Relaxed structures from a DFT study of these cases:
- Sn on In's site near the interface of amorphous HfO2 on amorphous In2O3
- Sn on In's site with added H near the interface of amorphous HfO2 on amorphous In2O3

They can include metastable forms and reference structures, such as a clean host or a free molecule. Learned potentials proposed many of the starting structures, and made any amorphous part.

A periodic cell (HHf40In51O158Sn, charge +2), relaxed in r2SCAN:
251
Lattice="11 0 0 0 11 0 0 0 26.2338" pbc="T T T"
O 10.869 9.49 0.019
Hf 7.722 8.108 0.24
Hf 5.691 5.393 0.345
O 9.538 7.136 0.269
O 5.806 9.403 0.33
O 10.994 4.566 0.454
In 1.848 5.652 0.524
O 3.971 6.338 0.509
In 9.825 0.226 0.632
O 1.065 0.839 0.567
O 7.735 0.862 0.752
O 2.744 3.647 0.999
O 2.731 9.697 1.092
In 4.16 8.234 1.286
In 5.752 0.283 1.438
In 0.786 2.887 1.402
O 3.818 1.245 1.623
O 6.66 7.03 1.648
O 8.663 9.316 1.71
O 9.93 1.962 1.908
In 10.774 8.304 1.873
O 1.593 7.238 2.031
In 7.95 2.805 2.056
O 5.655 4.51 2.125
In 2.142 0.151 2.455
O 6.151 1.944 2.698
In 4.245 3.016 2.735
O 1.09 4.763 2.928
O 8.338 4.624 3.085
O 0.239 10.171 3.087
O 1.413 1.953 3.294
O 4.275 7.516 3.298
In 6.613 5.857 3.424
In 7.513 9.119 3.39
O 5.68 10.163 3.356
In 10.214 5.314 3.611
O 10.104 7.441 3.739
In 2.425 6.417 3.756
In 10.361 1.405 3.924
O 8.321 1.906 4.14
O 3.581 4.474 4.208
O 2.733 10.561 4.531
In 6.413 0.917 4.638
O 7.213 7.486 4.562
O 4.415 1.939 4.702
In 1.643 3.592 4.669
O 10.495 3.409 4.791
In 4.267 9.034 4.774
In 0.854 9.56 5.029
O 7.894 10.315 5.068
O 2.311 8.022 5.269
O 6.488 4.904 5.363
In 8.379 3.537 5.511
O 1.375 5.577 5.592
In 9.064 7.535 5.65
O 10.798 0.465 5.721
O 9.279 5.497 5.686
In 4.859 3.659 5.853
In 3.257 0.847 6.189
O 6.787 2.331 6.291
O 5.144 10.688 6.35
O 1.913 2.568 6.465
O 4.741 7.869 6.523
O 10.444 8.898 6.5
In 9.077 10.575 6.7
In 6.166 6.332 6.914
In 10.848 4.958 6.99
In 2.73 6.715 6.988
O 7.645 7.958 7.209
O 4.327 5.195 7.306
In 0.402 1.615 7.544
O 4.276 2.331 7.491
O 9.735 3.143 7.459
In 5.915 9.26 7.731
O 1.987 10.919 7.705
In 6.068 1.378 8.005
O 1.661 5.027 8.164
O 7.482 10.764 8.215
O 10.18 6.49 8.287
O 10.213 0.126 8.41
In 3.016 3.584 8.54
O 7.429 5.346 8.456
O 1.798 7.698 8.568
In 0.508 9.307 8.575
In 8.398 7.24 9.067
O 5.848 7.7 9.145
In 8.773 3.574 9.334
O 1.522 2.207 9.379
O 4.827 0.39 9.461
O 6.737 2.713 9.483
In 2.714 0.42 9.737
In 0.77 6.09 9.704
O 9.639 8.91 9.721
In 6.115 4.797 9.931
In 8.757 10.917 9.998
O 10.489 4.427 10.092
O 4.256 3.935 10.234
O 1.414 9.986 10.439
H 5.696 10.477 10.358
O 9.369 1.877 10.627
O 6.348 9.883 10.852
In 5.182 2.042 11.046
In 0.374 2.847 11.127
O 7.813 7.41 11.144
Sn 5.618 7.971 11.14
O 3.606 7.458 11.239
O 7.796 4.39 11.275
O 0.464 7.169 11.438
O 3.325 1.35 11.55
O 1.742 4.746 11.534
O 5.698 5.973 11.633
In 9.664 8.316 11.818
In 1.977 8.62 11.881
In 3.68 5.377 11.993
O 8.825 10.298 12.036
O 6.717 1.298 12.152
In 8.28 2.687 12.397
In 7.663 5.919 12.737
O 0.782 1.583 12.829
O 10.184 3.73 12.89
In 0.205 5.526 12.891
O 4.513 3.609 13.035
In 6.904 10.403 13.048
O 5.814 8.575 13.102
O 0.189 9.081 13.248
In 2.827 2.375 13.29
O 9.478 6.828 13.36
O 3.127 9.081 13.541
In 10.205 10.883 13.539
O 9.159 1.608 14.005
O 7.14 3.447 14.145
O 3.949 6.045 14.113
O 1.547 3.906 14.219
O 6.674 6 14.54
O 3.567 1.008 14.648
Hf 0.015 2.635 14.612
O 8.829 9.354 14.623
O 0.757 6.412 14.709
Hf 4.482 8.088 14.734
Hf 5.382 4.298 14.803
In 2.168 10.431 14.786
O 6.804 0.33 15.018
O 0.413 0.529 15.185
Hf 10.421 8.003 15.151
Hf 2.398 5.5 15.522
Hf 7.87 2.203 15.626
O 9.58 3.633 15.65
O 6.196 8.441 15.738
O 1.18 8.818 15.69
O 3.551 3.83 15.865
O 3.825 9.734 16.061
Hf 4.868 0.612 16.203
O 5.852 2.591 16.247
O 9.183 6.519 16.23
O 3.329 7.178 16.292
Hf 7.121 6.831 16.434
Hf 8.039 10.032 16.423
O 9.068 0.804 16.555
O 0.832 2.461 16.594
O 5.671 5.349 16.677
O 10.001 9.325 16.887
Hf 9.336 4.731 17.302
Hf 0.04 0.765 17.404
O 1.731 5.055 17.355
Hf 2.252 8.536 17.375
O 6.247 10.727 17.429
O 7.984 3.216 17.497
O 3.618 1.166 17.629
Hf 2.522 3.109 17.652
O 7.773 8.369 17.708
O 1.47 10.408 17.864
Hf 6.199 3.994 18.011
O 0.648 7.479 18.092
O 7.61 5.625 18.23
O 4.354 3.451 18.535
O 10.582 4.459 18.771
Hf 9.918 8.622 18.826
O 8.474 10.355 18.813
O 1.456 1.673 18.939
O 10.031 1.573 19.028
Hf 6.556 9.683 19.102
O 3.152 9.057 19.173
O 5.814 7.851 19.35
Hf 2.891 0.153 19.381
Hf 1.183 5.83 19.358
O 3.117 6.286 19.546
O 2.097 3.891 19.625
O 9.008 7.215 19.889
O 4.95 10.733 19.884
Hf 0.202 2.931 20.133
O 6.097 4.467 20.072
Hf 7.113 6.405 20.219
O 10.498 9.915 20.243
Hf 8.919 0.586 20.431
Hf 4.066 3.661 20.519
Hf 4.004 7.681 20.49
O 7.189 1.79 20.596
O 0.459 7.427 20.606
O 3.642 1.695 20.779
O 7.168 10.227 21.053
O 0.26 4.905 21.173
O 1.912 10.747 21.211
O 8.412 5.122 21.263
O 9.564 2.475 21.35
Hf 5.609 0.767 21.526
O 5.454 6.667 21.483
Hf 0.83 9.09 21.722
Hf 7.433 3.483 21.836
Hf 9.878 6.521 21.832
O 1.071 2.459 21.989
O 3.176 4.71 21.97
O 7.784 7.569 22.008
O 2.759 8.075 22.019
O 5.355 2.843 22.139
O 9.314 0.11 22.38
O 9.997 8.51 22.629
O 4.251 10.912 22.732
Hf 2.466 1.065 22.818
Hf 8.038 9.545 22.892
Hf 1.306 4.436 23.01
O 6.438 4.791 23.176
O 0.67 6.462 23.166
Hf 10.221 1.778 23.29
Hf 6.434 6.812 23.373
O 6.777 0.322 23.529
O 8.196 2.778 23.524
Hf 4.423 4.39 23.612
O 6.146 8.84 23.641
O 0.813 0.592 23.84
O 2.991 2.812 23.812
O 1.142 9.034 23.815
O 9.254 6.25 23.9
O 4.514 6.441 23.911
O 10.757 3.642 24.02
Hf 2.6 7.305 23.982
O 2.485 5.213 24.509
Hf 5.019 10.299 24.539
Hf 10.466 7.853 24.678
O 8.579 8.991 24.804
O 3.148 0.433 24.861
O 3.509 8.896 24.943
O 9.351 1.125 25.031
Hf 7.422 1.761 25.105
In 9.418 4.735 25.353
O 6.88 6.562 25.39
O 5.019 3.84 25.483
Hf 1.752 10.123 25.525
O 5.497 1.077 25.626
O 1.268 7.336 25.596
In 3.576 2.224 25.886
O 7.811 3.623 26.215

A periodic cell (HHf40In51O158Sn, charge +2), relaxed in r2SCAN:
251
Lattice="11 0 0 0 11 0 0 0 26.2338" pbc="T T T"
O 10.881 9.498 0.011
Hf 7.721 8.147 0.221
Hf 5.569 5.484 0.322
O 9.527 7.166 0.28
O 5.835 9.472 0.264
O 10.988 4.583 0.403
O 3.885 6.457 0.535
In 9.839 0.243 0.636
O 1.066 0.839 0.571
In 1.801 5.705 0.576
O 7.731 0.883 0.75
O 2.719 3.687 0.996
O 2.787 9.677 1.12
In 5.729 0.346 1.395
In 0.761 2.918 1.407
In 4.314 8.297 1.415
O 3.781 1.276 1.593
O 6.505 7.195 1.653
O 8.656 9.354 1.679
O 9.907 2.001 1.892
In 10.712 8.335 1.898
In 7.923 2.852 2.034
O 5.576 4.611 2.1
O 1.495 7.251 2.089
In 2.123 0.157 2.451
O 6.092 2.023 2.651
In 4.183 3.072 2.694
O 0.984 4.758 2.901
O 8.217 4.672 3.141
O 0.19 10.198 3.067
O 5.623 10.168 3.244
O 1.367 1.96 3.295
In 7.485 9.168 3.347
O 4.26 7.491 3.405
In 6.443 5.961 3.452
In 10.136 5.37 3.619
In 2.356 6.441 3.785
O 9.994 7.488 3.758
In 10.299 1.434 3.916
O 8.252 1.934 4.079
O 3.488 4.51 4.173
O 7.122 7.577 4.536
O 2.67 10.553 4.51
In 6.327 0.935 4.568
O 4.333 1.984 4.655
In 1.561 3.61 4.655
O 10.41 3.436 4.804
In 4.227 9.044 4.858
In 0.771 9.575 5.022
O 7.848 10.387 4.997
O 2.23 8.047 5.29
In 8.238 3.616 5.383
O 6.36 5.007 5.404
O 1.257 5.598 5.558
O 10.722 0.474 5.702
O 9.178 5.512 5.674
In 8.915 7.543 5.684
In 4.761 3.699 5.815
In 3.187 0.867 6.137
O 6.692 2.392 6.208
O 5.085 10.685 6.201
O 1.841 2.571 6.443
O 10.34 8.904 6.489
O 4.597 7.908 6.673
In 8.989 10.596 6.667
In 10.727 4.919 6.958
In 2.587 6.732 6.993
In 5.993 6.319 7.099
O 4.147 5.195 7.245
O 7.503 7.885 7.237
In 0.329 1.613 7.532
O 4.206 2.339 7.488
O 9.66 3.102 7.481
O 1.883 10.912 7.634
In 6.008 1.378 7.873
In 5.705 9.337 7.88
O 1.516 5.015 8.128
O 7.41 10.77 8.148
O 10.026 6.44 8.274
O 10.132 0.113 8.399
In 2.958 3.641 8.53
In 0.371 9.295 8.546
O 7.236 5.194 8.619
O 1.678 7.703 8.601
O 4.713 10.976 9.047
In 8.244 7.167 9.097
O 5.875 7.719 9.23
In 8.69 3.527 9.335
O 1.509 2.197 9.384
In 2.659 0.38 9.614
O 6.616 2.397 9.612
In 0.636 6.078 9.671
O 9.54 8.847 9.695
In 8.671 10.838 9.978
O 10.38 4.432 10.104
O 4.008 4.234 10.203
In 5.997 4.479 10.175
O 1.291 10.038 10.422
O 9.329 1.833 10.628
In 5.57 0.826 10.87
O 6.551 9.921 10.977
In 0.352 2.904 11.088
O 7.815 7.367 11.23
Sn 5.701 8.014 11.215
O 7.77 4.285 11.319
O 3.638 7.585 11.342
O 3.592 1.045 11.429
O 0.438 7.167 11.418
O 1.675 4.775 11.544
O 5.699 5.994 11.709
In 9.654 8.278 11.809
In 1.911 8.634 11.789
In 3.634 5.457 11.99
O 9.021 10.306 12.03
In 8.286 2.603 12.424
O 6.748 1.193 12.481
O 0.959 1.609 12.728
In 7.662 5.835 12.777
O 10.224 3.688 12.889
In 0.203 5.518 12.915
H 3.776 9.93 13.041
In 3.039 2.28 13.066
O 4.48 3.737 13.106
O 5.723 8.701 13.192
In 7.206 10.267 13.233
In 10.526 0.015 13.265
O 0.204 9.046 13.254
O 9.483 6.792 13.372
O 3.11 9.364 13.464
O 9.272 1.565 13.997
O 3.911 6.142 14.141
O 7.232 3.541 14.17
O 1.635 3.906 14.213
O 3.674 1.037 14.616
Hf 0.124 2.663 14.6
O 6.644 6.076 14.564
O 8.734 9.282 14.65
O 0.76 6.416 14.723
Hf 5.408 4.328 14.821
Hf 4.566 8.085 14.852
O 6.92 0.358 15.129
O 0.447 0.559 15.124
Hf 10.46 8.04 15.112
In 2.231 10.554 15.063
Hf 2.416 5.497 15.514
Hf 7.97 2.227 15.603
O 1.282 8.784 15.649
O 9.699 3.636 15.653
O 3.614 3.88 15.927
O 6.205 8.413 15.855
O 3.943 9.75 16.019
Hf 4.987 0.673 16.2
O 5.926 2.616 16.236
O 9.245 6.519 16.235
O 3.368 7.174 16.37
Hf 7.203 6.822 16.47
Hf 8.115 10.084 16.475
O 9.15 0.844 16.589
O 0.921 2.44 16.594
O 5.74 5.357 16.713
O 10.082 9.352 16.857
Hf 9.422 4.737 17.301
Hf 0.093 0.788 17.419
O 1.731 5.058 17.359
Hf 2.24 8.474 17.423
O 8.058 3.235 17.469
O 6.28 10.723 17.464
O 3.692 1.179 17.614
Hf 2.587 3.135 17.658
O 7.862 8.372 17.738
O 1.593 10.441 17.727
Hf 6.273 3.997 18.026
O 0.638 7.472 18.119
O 7.687 5.623 18.251
O 4.423 3.451 18.547
O 10.624 4.446 18.798
Hf 9.911 8.62 18.807
O 8.512 10.374 18.798
O 1.508 1.659 18.947
O 10.087 1.572 19.039
Hf 6.592 9.669 19.117
O 3.145 9.057 19.186
O 5.851 7.835 19.349
Hf 2.95 0.154 19.368
Hf 1.214 5.817 19.392
O 3.14 6.315 19.534
O 2.151 3.891 19.63
O 9.054 7.214 19.91
O 4.979 10.69 19.906
Hf 0.255 2.921 20.149
O 6.151 4.471 20.087
Hf 7.152 6.405 20.242
O 10.548 9.9 20.206
Hf 8.95 0.597 20.427
Hf 4.119 3.65 20.53
Hf 4.04 7.685 20.506
O 7.219 1.79 20.583
O 0.517 7.404 20.646
O 3.698 1.685 20.758
O 7.215 10.226 21.04
O 0.307 4.895 21.186
O 1.951 10.745 21.199
O 9.596 2.474 21.347
O 8.454 5.122 21.28
Hf 5.645 0.759 21.541
O 5.483 6.669 21.507
Hf 0.867 9.089 21.724
Hf 7.471 3.479 21.834
Hf 9.915 6.521 21.848
O 1.113 2.452 21.989
O 3.218 4.711 21.968
O 7.81 7.573 22.003
O 2.795 8.057 22.037
O 5.391 2.835 22.146
O 9.349 0.102 22.36
O 10.026 8.515 22.629
O 4.269 10.917 22.726
Hf 2.484 1.048 22.826
Hf 8.061 9.547 22.883
Hf 1.339 4.43 23.027
O 6.471 4.783 23.18
O 0.662 6.444 23.208
Hf 10.244 1.765 23.293
Hf 6.495 6.801 23.397
O 6.798 0.319 23.495
O 8.227 2.776 23.521
Hf 4.454 4.391 23.615
O 6.171 8.832 23.632
O 0.827 0.581 23.826
O 3.006 2.814 23.809
O 1.168 9.027 23.815
O 9.225 6.271 23.901
O 10.776 3.633 24.004
O 4.576 6.427 23.978
Hf 2.635 7.304 24.009
O 2.516 5.221 24.504
Hf 5.037 10.296 24.537
Hf 10.482 7.866 24.688
O 8.59 9.002 24.796
O 3.15 0.424 24.867
O 3.536 8.907 24.916
O 9.362 1.097 25.016
Hf 7.44 1.763 25.103
In 9.411 4.722 25.311
O 6.9 6.555 25.429
O 4.992 3.876 25.507
O 5.497 1.12 25.579
O 1.289 7.371 25.608
Hf 1.79 10.084 25.558
In 3.548 2.24 25.876
O 7.848 3.591 26.19

A periodic cell (HHf40In51O158Sn, charge +4), relaxed in HSE06:
251
Lattice="11 0 0 0 11 0 0 0 26.2338" pbc="T T T"
O 10.908 9.518 0.046
Hf 5.373 5.5 0.115
O 9.529 7.227 0.344
Hf 7.758 8.21 0.3
O 5.806 9.492 0.329
O 1.119 0.865 0.546
O 10.963 4.555 0.526
In 9.804 0.219 0.629
O 3.777 6.51 0.626
O 7.734 0.893 0.773
In 1.714 5.742 0.785
O 2.744 3.703 0.953
O 2.784 9.78 1.12
In 0.812 2.836 1.298
In 5.771 0.378 1.442
In 4.249 8.369 1.389
O 3.856 1.34 1.627
O 8.712 9.441 1.786
O 9.962 1.938 1.895
O 5.666 4.729 1.93
In 8.015 2.834 1.983
O 6.684 7.513 1.959
In 10.694 8.452 1.965
O 1.463 7.422 2.123
In 2.189 0.208 2.482
In 4.311 3.181 2.564
O 6.178 2.106 2.708
O 8.463 4.707 2.84
O 1.207 4.949 2.97
O 1.433 2.035 3.243
O 0.271 10.284 3.185
In 6.794 5.864 3.273
O 4.15 7.676 3.385
In 7.407 9.049 3.396
O 5.706 10.272 3.351
In 10.256 5.324 3.585
In 2.321 6.653 3.825
O 10.076 7.438 3.766
In 10.409 1.445 3.898
O 8.379 1.999 4.172
O 3.703 4.387 4.156
In 6.501 0.954 4.591
In 1.763 3.622 4.629
O 2.747 10.631 4.556
O 7.226 7.397 4.69
O 10.603 3.486 4.777
O 4.53 1.844 4.89
In 4.254 9.097 4.89
In 0.898 9.719 5.135
O 7.907 10.31 5.058
O 6.659 4.788 5.196
O 2.296 8.121 5.446
In 8.496 3.505 5.627
O 1.552 5.579 5.629
In 9.148 7.593 5.645
O 10.767 0.578 5.745
In 5 3.643 5.713
O 9.344 5.536 5.725
In 3.311 0.812 6.264
O 6.806 2.28 6.367
O 5.089 10.476 6.393
O 2.07 2.629 6.493
O 4.796 7.657 6.533
O 10.459 8.985 6.543
In 6.421 6.313 6.611
In 9.051 10.629 6.708
In 10.958 5.004 6.972
In 2.91 6.609 6.966
O 4.477 4.948 7.253
O 7.694 7.961 7.28
In 0.444 1.683 7.521
O 9.781 3.23 7.463
O 1.904 10.894 7.638
In 5.874 9.106 7.819
In 6.116 1.259 8.044
O 4.1 1.737 8.124
O 1.794 5.097 8.21
O 10.45 6.605 8.244
O 7.488 10.691 8.302
O 10.193 0.234 8.383
O 7.527 5.373 8.369
In 3.116 3.558 8.5
O 2.016 7.784 8.572
In 0.528 9.418 8.569
In 8.642 7.219 9.003
O 5.664 7.506 9.233
O 1.507 2.263 9.347
In 8.63 3.595 9.326
H 2.664 7.974 9.271
O 4.819 10.375 9.291
O 6.692 2.687 9.39
In 2.857 0.509 9.625
O 9.748 8.989 9.726
In 6.023 5.351 9.762
In 0.793 5.964 9.797
In 8.855 10.98 10.01
O 10.342 4.464 10.088
O 4.319 4.247 10.154
O 1.585 10.025 10.335
O 9.361 1.932 10.628
O 5.356 10.062 10.592
O 7.945 7.288 10.961
In 5.409 2.582 11.139
In 0.341 2.877 11.064
O 3.316 7.448 11.099
Sn 5.22 8.106 11.103
O 3.634 1.538 11.264
O 7.463 4.322 11.285
O 0.403 7.17 11.412
O 1.678 4.769 11.488
O 5.592 6.201 11.677
In 9.593 8.295 11.812
In 1.811 8.707 11.9
O 6.769 1.33 12.024
In 3.615 5.402 11.985
O 8.656 10.243 12.016
In 8.32 2.724 12.417
In 7.567 5.98 12.633
O 0.933 1.67 12.722
O 10.184 3.728 12.865
In 0.147 5.544 12.903
O 5.738 8.775 12.923
O 4.54 3.631 12.954
In 6.767 10.557 13.037
In 2.916 2.273 13.123
O 0.11 9.106 13.182
O 9.407 6.801 13.341
O 3.067 9.089 13.479
In 10.018 10.758 13.689
O 9.213 1.59 13.973
O 3.866 6.073 14.041
O 7.135 3.293 14.161
O 1.602 3.906 14.158
O 3.639 0.958 14.549
Hf 0.096 2.613 14.541
O 6.652 5.869 14.466
O 0.722 6.366 14.723
Hf 4.396 8.078 14.699
O 8.85 9.27 14.683
Hf 5.422 4.209 14.807
In 2.166 10.429 14.773
O 6.851 0.291 15.015
O 0.433 0.521 15.105
Hf 10.386 7.912 15.22
Hf 2.401 5.445 15.481
O 6.165 8.333 15.511
Hf 7.931 2.135 15.651
O 9.633 3.536 15.667
O 1.134 8.829 15.692
O 3.588 3.802 15.831
O 3.797 9.712 16.039
Hf 4.884 0.597 16.199
O 9.128 6.423 16.196
O 3.316 7.166 16.244
O 5.885 2.532 16.258
Hf 7.083 6.77 16.372
O 9.135 0.687 16.542
O 0.917 2.434 16.53
Hf 8.037 9.943 16.476
O 5.695 5.269 16.644
O 9.884 9.012 16.965
Hf 9.337 4.679 17.297
O 1.795 5.024 17.346
Hf 0.092 0.81 17.404
Hf 2.277 8.535 17.358
O 6.262 10.724 17.416
O 8.008 3.157 17.502
O 3.59 1.102 17.588
Hf 2.564 3.084 17.631
O 7.44 8.321 17.638
O 1.384 10.344 17.923
Hf 6.238 3.955 18.025
O 0.74 7.424 18.105
O 7.61 5.581 18.228
O 4.396 3.378 18.519
O 10.619 4.432 18.739
O 8.508 10.215 18.816
O 1.475 1.655 18.913
O 10.048 1.537 19.007
Hf 10.103 8.576 18.972
Hf 6.549 9.636 19.1
O 3.171 9.005 19.181
Hf 1.24 5.786 19.345
Hf 2.9 0.107 19.4
O 5.802 7.84 19.526
O 2.126 3.852 19.599
O 3.161 6.237 19.611
O 8.988 7.235 19.875
O 4.957 10.725 19.863
Hf 0.218 2.91 20.121
O 6.097 4.464 20.073
Hf 7.107 6.39 20.265
Hf 8.934 0.534 20.418
O 10.531 9.947 20.35
Hf 4.081 3.621 20.492
O 7.207 1.763 20.583
O 0.427 7.472 20.589
Hf 4.011 7.631 20.589
O 3.64 1.656 20.783
O 7.177 10.204 21.044
O 0.294 4.907 21.137
O 1.961 10.681 21.224
O 9.592 2.433 21.322
O 8.43 5.11 21.28
Hf 5.63 0.733 21.512
O 5.453 6.614 21.641
Hf 7.457 3.449 21.825
Hf 0.854 9.072 21.818
O 3.195 4.673 21.929
Hf 9.872 6.526 21.858
O 1.082 2.44 21.976
O 7.809 7.539 22.029
O 5.375 2.831 22.105
O 2.741 7.989 22.115
O 9.287 0.102 22.381
O 9.999 8.499 22.683
O 4.276 10.881 22.721
Hf 2.503 1.048 22.795
Hf 8.027 9.539 22.907
Hf 1.31 4.428 22.981
O 6.5 4.735 23.226
O 0.574 6.417 23.193
Hf 10.24 1.736 23.269
O 6.774 0.267 23.515
O 8.225 2.698 23.477
Hf 4.44 4.36 23.54
Hf 6.581 6.742 23.482
O 6.176 8.772 23.691
O 0.84 0.527 23.784
O 3.016 2.789 23.787
O 1.149 8.961 23.902
O 10.779 3.609 24.019
O 9.128 6.257 23.963
Hf 2.617 7.268 24.103
O 4.671 6.33 24.225
O 2.541 5.202 24.386
Hf 5.045 10.277 24.544
Hf 10.45 7.848 24.74
O 3.174 0.427 24.838
O 8.587 9.029 24.842
O 9.376 1.073 25.018
O 3.515 8.891 24.98
Hf 7.454 1.734 25.086
In 9.454 4.679 25.328
O 4.984 3.796 25.438
Hf 1.782 10.147 25.549
O 5.517 1.083 25.604
O 6.872 6.606 25.607
O 1.222 7.212 25.62
In 3.574 2.215 25.848
O 7.932 3.508 26.139

A periodic cell (HHf40In51O158Sn, charge +3, net moment 1 μB), relaxed in HSE06:
251
Lattice="11 0 0 0 11 0 0 0 26.2338" pbc="T T T"
O 7.869 3.618 -0.001
O 10.876 9.519 0.037
O 9.54 7.173 0.296
Hf 7.728 8.121 0.253
O 5.8 9.435 0.349
O 0.008 4.553 0.44
Hf 5.663 5.462 0.371
In 1.83 5.657 0.512
O 3.941 6.39 0.528
In 9.831 0.251 0.638
O 1.059 0.869 0.589
O 7.747 0.879 0.762
O 2.738 3.665 1.012
O 2.71 9.725 1.112
In 4.153 8.29 1.271
In 5.754 0.326 1.434
In 0.786 2.902 1.423
O 3.818 1.277 1.637
O 6.661 7.033 1.651
O 8.667 9.336 1.716
O 9.935 1.97 1.934
In 10.758 8.321 1.887
O 1.534 7.213 2.024
In 7.969 2.822 2.059
O 5.641 4.564 2.15
In 2.136 0.174 2.467
O 6.155 1.991 2.689
In 4.245 3.059 2.723
O 1.055 4.757 2.949
O 0.258 10.155 3.098
O 8.335 4.613 3.181
O 1.395 1.958 3.319
O 4.23 7.581 3.275
O 5.69 10.208 3.338
In 6.623 5.886 3.446
In 7.51 9.174 3.372
In 10.222 5.345 3.666
In 2.421 6.425 3.707
O 10.105 7.453 3.775
In 10.35 1.44 3.947
O 8.316 1.92 4.146
O 3.546 4.504 4.198
O 7.218 7.542 4.514
O 2.729 10.546 4.542
In 6.407 0.937 4.597
O 4.394 1.988 4.69
In 1.631 3.603 4.674
O 10.482 3.427 4.836
In 4.27 9.041 4.775
In 0.85 9.545 5.019
O 7.92 10.34 5.041
O 2.288 7.994 5.259
In 8.341 3.599 5.447
O 6.458 4.986 5.41
O 1.323 5.564 5.598
In 9.006 7.553 5.641
O 10.794 0.461 5.712
O 9.268 5.523 5.741
In 4.859 3.68 5.827
In 3.248 0.865 6.146
O 6.749 2.402 6.238
O 5.171 10.728 6.259
O 1.904 2.58 6.474
O 4.716 7.896 6.534
O 10.452 8.887 6.525
In 9.085 10.585 6.67
In 2.728 6.628 6.87
In 10.813 4.943 7.021
In 6.092 6.32 7.061
O 4.261 5.172 7.231
O 7.627 7.856 7.241
In 0.381 1.621 7.524
O 4.256 2.296 7.527
O 9.711 3.125 7.483
O 1.959 10.904 7.642
In 6.061 1.318 7.845
In 5.832 9.309 7.777
O 7.511 10.764 8.134
O 1.633 5.076 8.176
O 10.211 0.126 8.402
O 10.253 6.498 8.366
In 2.978 3.584 8.526
O 1.941 7.752 8.536
O 7.335 5.194 8.608
In 0.416 9.302 8.553
In 8.396 7.127 9.057
O 5.784 7.667 9.075
O 4.816 10.899 9.092
H 2.633 7.955 9.189
In 8.693 3.464 9.338
O 1.508 2.176 9.377
In 2.698 0.374 9.603
O 6.63 2.406 9.567
O 9.624 8.873 9.689
In 0.716 5.906 9.82
In 8.759 10.845 9.973
O 10.399 4.318 10.067
In 6.015 4.501 10.092
O 4.036 4.231 10.161
O 1.456 9.906 10.34
O 9.31 1.8 10.648
O 6.361 9.936 10.594
In 5.561 0.981 10.866
Sn 5.591 7.945 11.033
In 0.341 2.821 11.128
O 7.797 7.386 11.083
O 3.55 7.544 11.076
O 3.604 1.216 11.301
O 7.726 4.246 11.326
O 0.475 7.164 11.424
O 1.644 4.769 11.528
O 5.667 5.992 11.601
In 9.665 8.251 11.782
In 3.619 5.425 11.943
In 1.937 8.639 11.903
O 8.842 10.199 12.029
O 6.801 1.05 12.422
In 8.265 2.58 12.454
In 7.601 5.89 12.674
O 1.03 1.657 12.767
O 10.196 3.666 12.875
O 5.768 8.655 12.917
In 0.184 5.491 12.977
In 3.047 2.263 13.052
O 4.451 3.741 13.091
O 0.151 9.033 13.248
O 9.431 6.766 13.297
In 7.099 10.191 13.369
O 3.107 9.202 13.481
In 10.187 10.802 13.613
O 9.257 1.567 14.024
O 3.746 6.227 13.975
O 7.183 3.339 14.186
O 1.548 4.006 14.213
O 6.594 5.913 14.46
O 3.683 1.037 14.596
Hf 0.129 2.643 14.574
Hf 4.404 8.111 14.647
O 8.804 9.391 14.654
Hf 5.43 4.202 14.822
O 0.695 6.424 14.785
In 2.223 10.511 14.804
O 0.473 0.555 15.138
O 6.904 0.32 15.167
Hf 10.43 7.987 15.189
Hf 2.412 5.508 15.487
O 6.189 8.414 15.477
Hf 7.965 2.173 15.679
O 9.667 3.58 15.681
O 1.173 8.892 15.693
O 3.593 3.879 15.882
O 3.826 9.767 16.058
Hf 4.917 0.631 16.235
O 9.102 6.482 16.164
O 5.904 2.579 16.281
O 3.359 7.216 16.255
Hf 7.075 6.84 16.368
O 9.183 0.766 16.616
O 0.953 2.48 16.556
Hf 8.075 10.035 16.559
O 5.708 5.321 16.659
O 9.911 9.06 16.936
Hf 9.35 4.749 17.284
Hf 2.309 8.585 17.346
Hf 0.127 0.874 17.445
O 1.792 5.082 17.362
O 8.029 3.223 17.507
O 6.274 10.787 17.506
O 3.62 1.155 17.624
O 7.464 8.379 17.639
Hf 2.587 3.16 17.655
O 1.395 10.394 17.945
Hf 6.247 4.005 18.031
O 0.755 7.48 18.084
O 7.623 5.638 18.228
O 4.41 3.438 18.557
O 10.618 4.49 18.742
O 8.537 10.263 18.825
O 1.495 1.719 18.942
O 10.068 1.597 19.048
Hf 10.131 8.628 18.96
Hf 6.568 9.681 19.143
O 3.189 9.079 19.158
Hf 1.239 5.842 19.334
Hf 2.919 0.174 19.416
O 5.808 7.885 19.459
O 2.137 3.92 19.628
O 3.156 6.3 19.587
O 9.003 7.3 19.868
O 4.963 10.741 19.932
Hf 0.227 2.975 20.144
O 6.13 4.491 20.083
Hf 7.13 6.432 20.227
O 10.547 10.004 20.343
Hf 8.951 0.591 20.447
Hf 4.102 3.688 20.536
Hf 4.015 7.707 20.529
O 7.221 1.817 20.62
O 0.432 7.528 20.555
O 3.67 1.72 20.794
O 0.285 4.956 21.149
O 7.209 10.265 21.063
O 1.961 10.766 21.238
O 8.438 5.162 21.27
O 9.602 2.484 21.356
Hf 5.643 0.796 21.547
O 5.458 6.656 21.511
Hf 9.89 6.566 21.848
Hf 0.864 9.134 21.789
Hf 7.451 3.519 21.851
O 1.106 2.505 21.989
O 3.199 4.721 21.987
O 7.801 7.584 22.028
O 2.759 8.115 22.048
O 5.381 2.876 22.143
O 9.307 0.147 22.405
O 10.008 8.538 22.658
Hf 2.501 1.114 22.829
O 4.274 10.965 22.759
Hf 8.045 9.573 22.915
Hf 1.324 4.479 22.994
O 0.708 6.514 23.114
O 6.455 4.816 23.196
Hf 10.241 1.802 23.296
Hf 6.425 6.841 23.38
O 6.79 0.341 23.548
O 8.217 2.799 23.533
Hf 4.437 4.419 23.634
O 6.147 8.872 23.638
O 0.839 0.617 23.825
O 3.027 2.841 23.836
O 9.313 6.262 23.924
O 4.516 6.466 23.941
O 1.144 9.059 23.861
O 10.779 3.671 23.999
Hf 2.6 7.333 24.011
O 2.485 5.238 24.505
Hf 5.026 10.33 24.554
Hf 10.465 7.885 24.708
O 8.576 9.005 24.82
O 3.162 0.473 24.886
O 9.376 1.151 25.042
O 3.504 8.935 24.969
Hf 7.449 1.78 25.117
In 9.446 4.72 25.337
O 6.873 6.59 25.397
O 5.026 3.886 25.513
Hf 1.754 10.18 25.546
O 5.514 1.11 25.636
O 1.25 7.319 25.592
In 3.6 2.262 25.901
